Relaxed structures from a DFT study of the Σ11 (113)[1-10] symmetric tilt grain boundary in CsCl-type RhAl

They can include metastable forms and reference structures, such as a clean host or a free molecule. Learned potentials proposed many of the starting structures, and made any amorphous part.

One form of the boundary (RhAl), relaxed in r2SCAN:
{"group": "Cmcm", "cell": {"a": 4.212, "b": 13.971, "c": 25.942}, "sites": [["Al", "4c", 0, 0.134, 0.75], ["Al", "4c", 0, 0.2303, 0.25], ["Al", "8f", 0, 0.0448, 0.0532], ["Al", "8f", 0, 0.1361, 0.1551], ["Al", "8f", 0, 0.2222, 0.6205], ["Al", "8f", 0, 0.3185, 0.5172], ["Al", "8f", 0, 0.4122, 0.0875], ["Al", "8f", 0, 0.4974, 0.6953], ["Rh", "4b", 0, 0.5, 0], ["Rh", "4c", 0, 0.0512, 0.25], ["Rh", "8f", 0, 0.0431, 0.6423], ["Rh", "8f", 0, 0.1348, 0.5353], ["Rh", "8f", 0, 0.2279, 0.0678], ["Rh", "8f", 0, 0.3134, 0.7001], ["Rh", "8f", 0, 0.3244, 0.1718], ["Rh", "8f", 0, 0.4083, 0.6026]]}

One form of the boundary (RhAl), relaxed in r2SCAN:
{"group": "Cmc2_1", "cell": {"a": 4.212, "b": 13.971, "c": 26.041}, "sites": [["Al", "4a", 0, 0.0045, 0.0257], ["Al", "4a", 0, 0.0863, 0.6304], ["Al", "4a", 0, 0.0947, 0.9212], ["Al", "4a", 0, 0.1677, 0.3505], ["Al", "4a", 0, 0.1764, 0.1991], ["Al", "4a", 0, 0.1881, 0.7264], ["Al", "4a", 0, 0.1907, 0.8251], ["Al", "4a", 0, 0.2663, 0.4562], ["Al", "4a", 0, 0.2764, 0.094], ["Al", "4a", 0, 0.3609, 0.5594], ["Al", "4a", 0, 0.3704, 0.9911], ["Al", "4a", 0, 0.4503, 0.2751], ["Al", "4a", 0, 0.451, 0.6697], ["Al", "4a", 0, 0.461, 0.8828], ["Rh", "4a", 0, 0.001, 0.2183], ["Rh", "4a", 0, 0.0099, 0.8329], ["Rh", "4a", 0, 0.0842, 0.4387], ["Rh", "4a", 0, 0.0933, 0.1125], ["Rh", "4a", 0, 0.1764, 0.5418], ["Rh", "4a", 0, 0.1864, 0.0084], ["Rh", "4a", 0, 0.2723, 0.6429], ["Rh", "4a", 0, 0.2726, 0.2752], ["Rh", "4a", 0, 0.2815, 0.9063], ["Rh", "4a", 0, 0.3578, 0.3735], ["Rh", "4a", 0, 0.3654, 0.1786], ["Rh", "4a", 0, 0.3731, 0.7972], ["Rh", "4a", 0, 0.4499, 0.4742], ["Rh", "4a", 0, 0.459, 0.0777]]}

One form of the boundary (54 Al and 54 Rh atoms), relaxed in r2SCAN:
108
Lattice="8.4246 0 0 -2.1061 6.9853 0 0 0 25.2429" pbc="T T T"
Al 0.076 2.531 0.449
Al 4.274 2.534 0.42
Rh 2.176 6.98 0.846
Rh -2.034 6.973 0.871
Al 2.177 4.424 1.314
Al 6.386 4.428 1.315
Rh 2.171 1.882 1.805
Rh 6.39 1.872 1.764
Al 4.292 6.333 2.219
Al 0.065 6.352 2.251
Rh 4.264 3.779 2.638
Rh 0.092 3.78 2.683
Al 4.266 1.206 3.096
Al 0.08 1.252 3.209
Rh 2.158 5.663 3.526
Rh 6.409 5.691 3.485
Al 6.41 3.065 3.955
Al 2.169 3.147 4.202
Rh 2.18 0.596 4.535
Rh 6.371 0.558 4.479
Al 4.261 5.061 4.815
Al 0.144 5.004 4.998
Rh 4.322 2.386 5.273
Rh 0.059 2.488 5.481
Al 2.129 6.814 5.829
Al -2.075 6.929 5.803
Rh 6.359 4.357 5.945
Al 4.119 3.837 7.103
Al 2.008 1.819 7.213
Al 6.381 1.944 7.182
Rh -0.073 6.257 7.199
Rh 4.214 6.307 7.164
Rh 1.978 4.345 8.101
Rh 6.24 4.395 8.408
Al 2.056 6.921 8.511
Al 6.265 6.955 8.566
Rh -0.074 2.491 8.914
Rh 4.142 2.433 9.033
Al -0.056 5.046 9.447
Al 4.095 5.062 9.472
Rh 2.051 0.614 9.856
Rh 6.242 0.608 9.87
Al 2.026 3.134 10.275
Al 6.263 3.092 10.397
Rh 2.029 5.692 10.805
Rh 6.247 5.716 10.878
Al 4.141 1.247 11.239
Al -0.062 1.274 11.176
Rh -0.061 3.807 11.711
Rh 4.136 3.809 11.719
Al -0.082 6.369 12.115
Al 4.149 6.356 12.138
Rh 2.035 1.906 12.571
Rh 6.251 1.901 12.61
Al 2.044 4.451 13.042
Al 6.243 4.454 13.071
Rh 4.143 0.005 13.468
Rh 8.352 0.012 13.493
Al -0.068 2.557 13.936
Al 4.141 2.562 13.935
Rh -0.072 5.113 14.385
Rh 4.147 5.103 14.426
Al 2.026 0.652 14.841
Al 6.254 0.633 14.873
Rh 2.054 3.206 15.26
Rh 6.227 3.205 15.305
Al 2.052 5.78 15.717
Al 6.239 5.733 15.83
Rh -0.091 1.294 16.106
Rh 4.16 1.322 16.147
Al -0.091 3.92 16.576
Al 4.149 3.838 16.824
Rh -0.053 6.427 17.101
Rh 4.138 6.389 17.157
Al 2.058 1.925 17.436
Al 6.174 1.982 17.62
Rh 1.996 4.599 17.894
Rh 6.26 4.498 18.103
Al 8.394 0.056 18.424
Al 4.19 0.171 18.45
Rh -0.04 2.628 18.567
Al 2.2 3.148 19.724
Rh 2.105 0.678 19.786
Rh 6.392 0.729 19.82
Al -0.063 5.041 19.803
Al 4.31 5.166 19.834
Rh 4.341 2.64 20.723
Rh 0.078 2.59 21.03
Al 4.262 0.064 21.132
Al 0.054 0.031 21.188
Rh 6.392 4.494 21.535
Rh 2.176 4.552 21.655
Al 2.224 1.923 22.094
Al 6.375 1.939 22.068
Rh 0.076 6.377 22.492
Rh 4.268 6.371 22.478
Al 4.292 3.851 22.897
Al 0.056 3.893 23.018
Rh 4.29 1.293 23.427
Rh 0.072 1.269 23.5
Al 6.381 5.711 23.797
Al 2.177 5.738 23.861
Rh 2.182 3.176 24.34
Rh 6.38 3.178 24.333
Al 6.4 0.617 24.736
Al 2.17 0.629 24.759
Rh 0.067 5.084 25.231
Rh 4.284 5.079 25.193

The cleaved cell (28 Al and 28 Rh atoms), relaxed in r2SCAN:
56
Lattice="4.2123 0 0 2.1061 6.9853 0 0 0 38.9423" pbc="T T F"
Al 1.054 0.412 7.087
Rh 1.054 2.823 7.537
Al 5.266 5.308 7.873
Rh 3.16 0.807 8.246
Al 3.16 3.429 8.576
Rh 3.16 5.966 9.19
Al 1.054 1.569 9.637
Rh 5.266 4.111 10.112
Al 5.266 6.657 10.509
Rh 3.16 2.208 10.965
Al 3.16 4.743 11.414
Rh 1.054 0.312 11.895
Al 1.054 2.85 12.328
Rh 5.266 5.39 12.769
Al 3.16 0.959 13.22
Rh 3.16 3.494 13.669
Al 3.16 6.037 14.123
Rh 1.054 1.613 14.587
Al 5.266 4.127 15.06
Rh 5.266 6.687 15.434
Al 3.16 2.271 15.949
Rh 3.16 4.781 16.334
Al 1.054 0.394 16.809
Rh 1.054 2.895 17.364
Al 5.266 5.399 17.7
Rh 3.16 1.044 18.133
Al 3.16 3.53 18.745
Rh 3.16 6.097 18.868
Al 1.054 1.621 20.204
Rh 5.266 4.207 20.171
Al 5.266 6.711 20.161
Rh 3.16 6.103 21.46
Al 3.16 3.533 21.589
Rh 3.16 1.045 22.187
Al 5.266 5.394 22.628
Rh 1.054 2.888 22.958
Al 1.054 0.387 23.524
Rh 3.16 4.771 23.99
Al 3.16 2.263 24.386
Rh 5.266 6.679 24.874
Al 5.266 4.119 25.279
Rh 1.054 1.606 25.727
Al 3.16 6.026 26.21
Rh 3.16 3.483 26.654
Al 3.16 0.938 27.105
Rh 5.266 5.382 27.541
Al 1.054 2.851 28.025
Rh 1.054 0.312 28.404
Al 3.16 4.75 28.927
Rh 3.16 2.187 29.292
Al 5.266 6.582 29.863
Rh 5.266 4.042 30.247
Al 1.054 1.543 30.732
Rh 3.16 5.947 31.061
Al 3.16 3.467 31.527
Rh 3.16 1.012 31.855
